Relaxed structures: Fm-3m Co(111) on P63/mmc Hf3Al3C5(0001)

7 cells of Co(111) on 4 of Hf3Al3C5(0001), with [3-1-2] along [11-20]; the film is strained by +1.1% and +1.1% in the plane and −1.2% along its normal. The learned potential PET-MAD placed the film on the substrate, for up to three pairs of terminations. DFT then relaxed up to 6 Å on each side of the interface, with the rest of the substrate held and the rest of the film rigid, and the same atoms of each slab alone.

The interface (Al12C20Co42Hf12), relaxed in r2SCAN+rVV10:
86
Lattice="6.6245 0 0 -3.3123 5.737 0 0 0 38.4" pbc="T T F"
Al 1.653 2.866 7.12
Al 4.966 2.866 7.12
Al -0.003 5.735 7.12
Al 3.31 5.735 7.12
C 1.653 0.953 7.34
C 4.966 0.953 7.34
C -0.003 3.822 7.34
C 3.31 3.822 7.34
Al 1.658 0.957 9.3
Al 4.97 0.957 9.3
Al 0.001 3.826 9.3
Al 3.314 3.826 9.3
C 0 0.001 10.209
C 3.313 0.001 10.209
C -1.656 2.869 10.209
C 1.657 2.869 10.209
Hf 0 1.911 11.592
Hf 3.312 1.911 11.592
Hf -1.657 4.78 11.592
Hf 1.656 4.78 11.592
C 1.656 0.956 12.888
C 4.968 0.956 12.888
C 0 3.825 12.888
C 3.312 3.825 12.888
Hf 0 0.001 14.227
Hf 3.312 0 14.223
Hf -1.656 2.869 14.223
Hf 1.656 2.869 14.222
C 0.001 1.911 15.568
C 3.311 1.914 15.568
C -1.66 4.781 15.569
C 1.656 4.784 15.569
Hf 1.658 0.963 16.853
Hf 4.961 0.957 16.852
Hf 0 3.826 16.855
Hf 3.316 3.82 16.852
C 3.319 0.003 18.25
C 1.649 2.866 18.246
C 4.959 2.875 18.247
C 0 0.004 18.285
Al -0.034 1.909 19.142
Al 3.307 1.919 19.136
Al -1.651 4.814 19.145
Al 1.679 4.758 19.143
Co 0.032 0.114 21.172
Co 2.404 0.923 21.323
Co 4.774 1.794 21.301
Co 2.861 3.399 21.308
Co 0.526 2.619 21.396
Co -1.363 4.205 21.436
Co 0.946 5.05 21.414
Co 5.264 0.415 23.275
Co 0.978 1.198 23.277
Co 3.351 2.042 23.282
Co -0.902 2.841 23.342
Co 1.462 3.688 23.336
Co 3.796 4.517 23.282
Co -0.447 5.325 23.355
Co 3.834 0.68 25.319
Co -0.431 1.491 25.327
Co 1.93 2.303 25.315
Co 4.289 3.139 25.317
Co 0.039 3.951 25.335
Co 2.401 4.776 25.325
Co -1.86 5.59 25.328
Co 0.038 0.126 27.326
Co 2.404 0.946 27.326
Co 4.77 1.765 27.326
Co 0.511 2.585 27.326
Co 2.877 3.404 27.326
Co -1.381 4.224 27.326
Co 0.984 5.043 27.326
Co 5.243 0.399 29.324
Co 0.985 1.219 29.324
Co 3.35 2.038 29.324
Co -0.908 2.858 29.324
Co 1.458 3.677 29.324
Co 3.824 4.497 29.324
Co -0.435 5.317 29.324
Co 3.824 0.672 31.321
Co -0.435 1.492 31.321
Co 1.931 2.312 31.321
Co 4.297 3.131 31.321
Co 0.038 3.951 31.321
Co 2.404 4.77 31.321
Co -1.855 5.59 31.321

The strained slab of Fm-3m Co(111) alone (Co42), relaxed in r2SCAN+rVV10:
42
Lattice="6.6245 0 0 -3.3123 5.737 0 0 0 23.04" pbc="T T F"
Co 0.034 0.128 6.565
Co 2.4 0.948 6.565
Co 4.766 1.767 6.565
Co 0.507 2.587 6.565
Co 2.873 3.407 6.565
Co -1.386 4.226 6.565
Co 0.98 5.046 6.565
Co 5.24 0.4 8.492
Co 0.981 1.22 8.492
Co 3.347 2.039 8.492
Co -0.911 2.859 8.492
Co 1.455 3.678 8.492
Co 3.821 4.498 8.492
Co -0.438 5.318 8.492
Co 3.826 0.675 10.521
Co -0.432 1.495 10.521
Co 1.933 2.314 10.521
Co 4.299 3.134 10.521
Co 0.041 3.954 10.521
Co 2.407 4.773 10.521
Co -1.852 5.593 10.521
Co 0.04 0.128 12.519
Co 2.406 0.948 12.519
Co 4.772 1.768 12.519
Co 0.513 2.587 12.519
Co 2.879 3.407 12.519
Co -1.379 4.226 12.519
Co 0.986 5.046 12.519
Co 5.245 0.402 14.516
Co 0.986 1.221 14.516
Co 3.352 2.041 14.516
Co -0.906 2.86 14.516
Co 1.46 3.68 14.516
Co 3.825 4.499 14.516
Co -0.433 5.319 14.516
Co 3.826 0.675 16.514
Co -0.433 1.494 16.514
Co 1.933 2.314 16.514
Co 4.299 3.134 16.514
Co 0.04 3.953 16.514
Co 2.406 4.773 16.514
Co -1.853 5.592 16.514
